Relaxed crystal structures

TbTe3 (Cmcm), relaxed in rev-vdW-DF2:
{"group": "Cmcm", "cell": {"a": 4.282, "b": 25.535, "c": 4.378}, "sites": [["Tb", "4c", 0, 0.1693, 0.25], ["Te", "4c", 0, 0.2945, 0.25], ["Te", "4c", 0, 0.5719, 0.25], ["Te", "4c", 0, 0.9275, 0.25]]}

TaTe2 (P-3m1), relaxed in rev-vdW-DF2:
{"group": "P-3m1", "cell": {"a": 3.683, "c": 6.844}, "sites": [["Ta", "1a", 0, 0, 0], ["Te", "2d", "1/3", "2/3", 0.2663]]}
